Relaxed structures: P-6m2 WN(10-10) on Fm-3m Cu(100)

4 cells of WN(10-10) on 5 of Cu(100), with [0001] along [01-3]; the film is strained by −0.8% and −2.3% in the plane and +1.7% along its normal. The learned potential PET-MAD placed the film on the substrate, for up to three pairs of terminations. DFT then relaxed up to 6 Å on each side of the interface, with the rest of the substrate held and the rest of the film rigid, and the same atoms of each slab alone.

The interface (35 Cu, 20 N and 20 W atoms), relaxed in r2SCAN+rVV10:
75
Lattice="2.5239 5.0479 0 -5.0479 2.5239 0 0 0 38.4" pbc="T T F"
Cu -2.524 2.523 7.686
Cu 0 2.523 7.686
Cu -2.524 5.047 7.686
Cu 0 5.047 7.686
Cu -2.524 7.57 7.686
Cu -1.263 1.261 9.404
Cu -3.787 3.784 9.404
Cu -1.263 3.784 9.404
Cu 1.261 3.784 9.404
Cu -1.263 6.308 9.404
Cu 0.001 0.001 11.182
Cu -2.523 2.525 11.182
Cu 0.001 2.525 11.182
Cu -2.523 5.049 11.182
Cu 0.001 5.049 11.182
Cu -1.262 1.262 12.936
Cu -3.786 3.786 12.936
Cu -1.262 3.786 12.936
Cu 1.262 3.786 12.936
Cu -1.262 6.31 12.936
Cu -2.524 2.524 14.728
Cu -0.001 2.532 14.705
Cu -2.532 5.045 14.705
Cu 0.008 5.052 14.705
Cu -2.523 7.564 14.705
Cu -1.235 1.248 16.489
Cu -3.813 3.801 16.489
Cu -1.243 3.812 16.486
Cu 1.262 3.787 16.514
Cu -1.281 6.285 16.486
Cu -2.524 2.525 18.134
Cu -0.036 2.551 18.291
Cu -2.545 5.004 18.282
Cu 0.022 5.094 18.283
Cu -2.488 7.548 18.291
N -0.619 3.128 20.136
N -3.117 4.433 20.135
N 0.595 5.675 20.134
N -1.903 6.979 20.136
W 0.001 1.268 20.901
W -2.523 2.53 20.904
W 1.263 3.792 20.9
W -1.261 5.054 20.904
N 0.634 2.537 22.567
N -1.891 3.792 22.571
N 1.89 5.048 22.567
N -0.633 6.317 22.571
W -1.258 1.898 23.37
W -3.79 3.162 23.37
W -0.001 4.426 23.37
W -2.524 5.682 23.37
N -0.632 3.159 25.024
N -3.156 4.421 25.024
N 0.63 5.683 25.024
N -1.894 6.945 25.024
W -0.001 1.268 25.87
W -2.525 2.53 25.87
W 1.261 3.792 25.87
W -1.263 5.054 25.87
N 0.631 2.534 27.52
N -1.893 3.796 27.52
N 1.893 5.058 27.52
N -0.631 6.319 27.52
W -1.264 1.902 28.381
W -3.788 3.164 28.381
W -0.002 4.426 28.381
W -2.526 5.688 28.381
N -0.633 3.162 30.047
N -3.157 4.424 30.047
N 0.629 5.686 30.047
N -1.895 6.948 30.047
W 0 1.268 30.785
W -2.525 2.53 30.785
W 1.261 3.792 30.785
W -1.262 5.054 30.785

The strained slab of P-6m2 WN(10-10) alone (20 N and 20 W atoms), relaxed in r2SCAN+rVV10:
40
Lattice="2.5239 5.0479 0 -5.0479 2.5239 0 0 0 24" pbc="T T F"
N -0.64 3.165 6.68
N -3.164 4.427 6.68
N 0.622 5.689 6.68
N -1.902 6.951 6.68
W -0.01 1.272 7.405
W -2.534 2.534 7.405
W 1.252 3.796 7.405
W -1.272 5.058 7.405
N 0.621 2.534 9.078
N -1.903 3.796 9.078
N 1.883 5.058 9.078
N -0.64 6.32 9.078
W -1.272 1.903 9.871
W -3.796 3.165 9.871
W -0.01 4.427 9.871
W -2.534 5.689 9.871
N -0.641 3.163 11.533
N -3.165 4.425 11.533
N 0.621 5.686 11.533
N -1.903 6.949 11.533
W -0.01 1.271 12.378
W -2.534 2.533 12.378
W 1.252 3.795 12.378
W -1.272 5.057 12.378
N 0.622 2.537 14.029
N -1.902 3.799 14.029
N 1.884 5.061 14.029
N -0.64 6.323 14.029
W -1.273 1.906 14.889
W -3.797 3.168 14.889
W -0.011 4.43 14.889
W -2.535 5.692 14.889
N -0.641 3.165 16.556
N -3.165 4.427 16.556
N 0.621 5.689 16.556
N -1.903 6.951 16.556
W -0.009 1.272 17.294
W -2.533 2.534 17.294
W 1.253 3.796 17.294
W -1.271 5.058 17.294
